Relaxed crystal structures

Na2S5 (Pnma), relaxed in r2SCAN+rVV10:
{"group": "Pnma", "cell": {"a": 7.579, "b": 14.423, "c": 5.749}, "sites": [["Na", "4a", 0, 0, 0], ["Na", "4c", 0.058, 0.25, 0.212], ["S", "4c", 0.3622, 0.25, 0.7202], ["S", "8d", 0.0369, 0.6333, 0.3838], ["S", "8d", 0.2003, 0.6017, 0.6605]]}

NaS2 (I-42d), relaxed in r2SCAN+rVV10:
{"group": "I-42d", "cell": {"a": 9.54, "c": 11.568}, "sites": [["Na", "8c", 0, 0, 0.174], ["Na", "8d", 0.7268, 0.25, 0.125], ["S", "16e", 0.2466, 0.0316, 0.046], ["S", "16e", 0.385, 0.1458, 0.1485]]}

Na2S3 (Cmcm), relaxed in r2SCAN+rVV10:
{"group": "Cmcm", "cell": {"a": 5.531, "b": 6.236, "c": 12.742}, "sites": [["Na", "8f", 0, 0.2007, 0.105], ["S", "4c", 0, 0.8301, 0.25], ["S", "8f", 0, 0.3478, 0.6119]]}

Na2S3 (C2/c), relaxed in r2SCAN+rVV10:
{"group": "C2/c", "cell": {"a": 10.779, "b": 4.103, "c": 9.711, "beta": 100.97}, "sites": [["Na", "8f", 0.1319, 0.16, 0.1063], ["S", "4e", 0, 0.6711, 0.25], ["S", "8f", 0.1283, 0.3746, 0.3851]]}

Na2S3 (Cmc21), relaxed in r2SCAN+rVV10:
{"group": "Cmc2_1", "cell": {"a": 6.895, "b": 8.941, "c": 6.739}, "sites": [["Na", "4a", 0, 0.1101, 0.37], ["Na", "4a", 0, 0.4149, 0.1385], ["S", "4a", 0, 0.1988, 0.8035], ["S", "8b", 0.2408, 0.1498, -0.0182]]}

Na2S3 (Pnma), relaxed in r2SCAN+rVV10:
{"group": "Pnma", "cell": {"a": 13.069, "b": 7.904, "c": 4.072}, "sites": [["Na", "8d", 0.1201, 0.9738, 0.1713], ["S", "4c", 0.1142, 0.25, 0.67], ["S", "4c", 0.2436, 0.25, 0.3639], ["S", "4c", 0.981, 0.25, 0.3755]]}

Na2S3 (Imm2), relaxed in r2SCAN+rVV10:
{"group": "Imm2", "cell": {"a": 6.908, "b": 7.882, "c": 4.298}, "sites": [["Na", "4d", 0, 0.2596, 0.79], ["S", "2a", 0, 0, 0.3115], ["S", "4c", 0.2466, 0, 0.0279]]}

Na2S3 (Cm), relaxed in r2SCAN+rVV10:
{"group": "Cm", "cell": {"a": 7.057, "b": 8.116, "c": 4.082, "beta": 110.85}, "sites": [["Na", "4b", 0, 0.2266, 0], ["S", "2a", 0.17, 0, 0.5721], ["S", "2a", 0.4335, 0, 0.4408], ["S", "2a", 0.6945, 0, 0.8947]]}

Na2S3 (C2/c), relaxed in r2SCAN+rVV10:
{"group": "C2/c", "cell": {"a": 10.633, "b": 4.152, "c": 20.183, "beta": 99.41}, "sites": [["Na", "8f", 0.879, 0.9113, 0.051], ["Na", "8f", 0.6149, 0.9132, 0.1887], ["S", "8f", 0.7441, 0.4209, 0.1206], ["S", "8f", 0.8716, 0.1287, 0.1843], ["S", "8f", 0.6194, 0.127, 0.0548]]}

Na2S3 (C2), relaxed in r2SCAN+rVV10:
{"group": "C2", "cell": {"a": 10.681, "b": 4.125, "c": 14.981, "beta": 100.58}, "sites": [["Na", "4c", 0.9894, 0.9107, 0.2313], ["Na", "4c", 0.3455, 0.9188, 0.4178], ["Na", "4c", 0.1806, 0.588, 0.093], ["S", "4c", 0.1707, 0.4217, 0.3257], ["S", "4c", 0.0847, 0.1275, 0.4114], ["S", "4c", 0.2516, 0.1263, 0.2366], ["S", "4c", 0.9177, 0.3757, 0.088], ["S", "2a", 0, 0.0803, 0]]}
